Relaxed structures: Cs2MoCl4Br2

In Cs2MoCl4Br2, every Cs atom was replaced by K or Rb. Each began in the structure of Cs2MoCl4Br2, and the atoms and the lattice relaxed within its symmetry.

Cs2MoCl4Br2 (I4/mmm), spin-polarized, relaxed in LDA (VASP):
{"group": "I4/mmm", "cell": {"a": 7.194, "c": 9.703}, "sites": [["Br", "4e", 0, 0, 0.2585], ["Cl", "8h", 0.232, 0.232, 0], ["Cs", "4d", 0, 0.5, 0.25], ["Mo", "2a", 0, 0, 0]]}

Cs2MoCl4Br2 (I4/mmm), spin-polarized, relaxed in HSE06 (our DFT code):
{"group": "I4/mmm", "cell": {"a": 7.533, "c": 10.977}, "sites": [["Br", "4e", 0, 0, 0.2349], ["Cl", "8h", 0.222, 0.222, 0], ["Cs", "4d", 0, 0.5, 0.25], ["Mo", "2a", 0, 0, 0]]}

Cs2MoCl4Br2 (I4/mmm), spin-polarized, relaxed in HISS (our DFT code):
{"group": "I4/mmm", "cell": {"a": 7.474, "c": 10.829}, "sites": [["Br", "4e", 0, 0, 0.2372], ["Cl", "8h", 0.2233, 0.2233, 0], ["Cs", "4d", 0, 0.5, 0.25], ["Mo", "2a", 0, 0, 0]]}

K2MoCl4Br2 (I4/mmm), spin-polarized, unstable to distortion according to a learned potential, relaxed in PBEsol (our DFT code):
{"group": "I4/mmm", "cell": {"a": 6.961, "c": 10.13}, "sites": [["Br", "4e", 0, 0, 0.2498], ["Cl", "8h", 0.2398, 0.2398, 0], ["K", "4d", 0, 0.5, 0.25], ["Mo", "2a", 0, 0, 0]]}

K2MoCl4Br2 (I4/mmm), spin-polarized, unstable to distortion according to a learned potential, relaxed in HSE06 (our DFT code):
{"group": "I4/mmm", "cell": {"a": 7.042, "c": 10.89}, "sites": [["Br", "4e", 0, 0, 0.2368], ["Cl", "8h", 0.2366, 0.2366, 0], ["K", "4d", 0, 0.5, 0.25], ["Mo", "2a", 0, 0, 0]]}

K2MoCl4Br2 (I4/mmm), spin-polarized, unstable to distortion according to a learned potential, relaxed in HISS (our DFT code):
{"group": "I4/mmm", "cell": {"a": 7.011, "c": 10.763}, "sites": [["Br", "4e", 0, 0, 0.2386], ["Cl", "8h", 0.2371, 0.2371, 0], ["K", "4d", 0, 0.5, 0.25], ["Mo", "2a", 0, 0, 0]]}

Rb2MoCl4Br2 (I4/mmm), spin-polarized, relaxed in r2SCAN (our DFT code):
{"group": "I4/mmm", "cell": {"a": 7.138, "c": 10.682}, "sites": [["Br", "4e", 0, 0, 0.2421], ["Cl", "8h", 0.2351, 0.2351, 0], ["Mo", "2a", 0, 0, 0], ["Rb", "4d", 0, 0.5, 0.25]]}

Rb2MoCl4Br2 (I4/mmm), spin-polarized, relaxed in LDA (VASP):
{"group": "I4/mmm", "cell": {"a": 6.928, "c": 9.744}, "sites": [["Br", "4e", 0, 0, 0.2571], ["Cl", "8h", 0.2402, 0.2402, 0], ["Mo", "2a", 0, 0, 0], ["Rb", "4d", 0, 0.5, 0.25]]}

Rb2MoCl4Br2 (I4/mmm), held on the lattice of Cs2MoCl4Br2, spin-polarized, relaxed in r2SCAN (our DFT code):
{"group": "I4/mmm", "cell": {"a": 7.44, "c": 10.705}, "sites": [["Br", "4e", 0, 0, 0.2421], ["Cl", "8h", 0.2262, 0.2262, 0], ["Mo", "2a", 0, 0, 0], ["Rb", "4d", 0, 0.5, 0.25]]}

Rb2MoCl4Br2 (I4/mmm), held on the lattice of Cs2MoCl4Br2, spin-polarized, relaxed in PBEsol (our DFT code):
{"group": "I4/mmm", "cell": {"a": 7.393, "c": 10.109}, "sites": [["Br", "4e", 0, 0, 0.2503], ["Cl", "8h", 0.2271, 0.2271, 0], ["Mo", "2a", 0, 0, 0], ["Rb", "4d", 0, 0.5, 0.25]]}

Rb2MoCl4Br2 (I4/mmm), held on the lattice of Cs2MoCl4Br2, spin-polarized, relaxed in HSE06 (our DFT code):
{"group": "I4/mmm", "cell": {"a": 7.532, "c": 10.979}, "sites": [["Br", "4e", 0, 0, 0.2352], ["Cl", "8h", 0.2222, 0.2222, 0], ["Mo", "2a", 0, 0, 0], ["Rb", "4d", 0, 0.5, 0.25]]}

Rb2MoCl4Br2 (I4/mmm), held on the lattice of Cs2MoCl4Br2, spin-polarized, relaxed in HISS (our DFT code):
{"group": "I4/mmm", "cell": {"a": 7.47, "c": 10.839}, "sites": [["Br", "4e", 0, 0, 0.2373], ["Cl", "8h", 0.2235, 0.2235, 0], ["Mo", "2a", 0, 0, 0], ["Rb", "4d", 0, 0.5, 0.25]]}
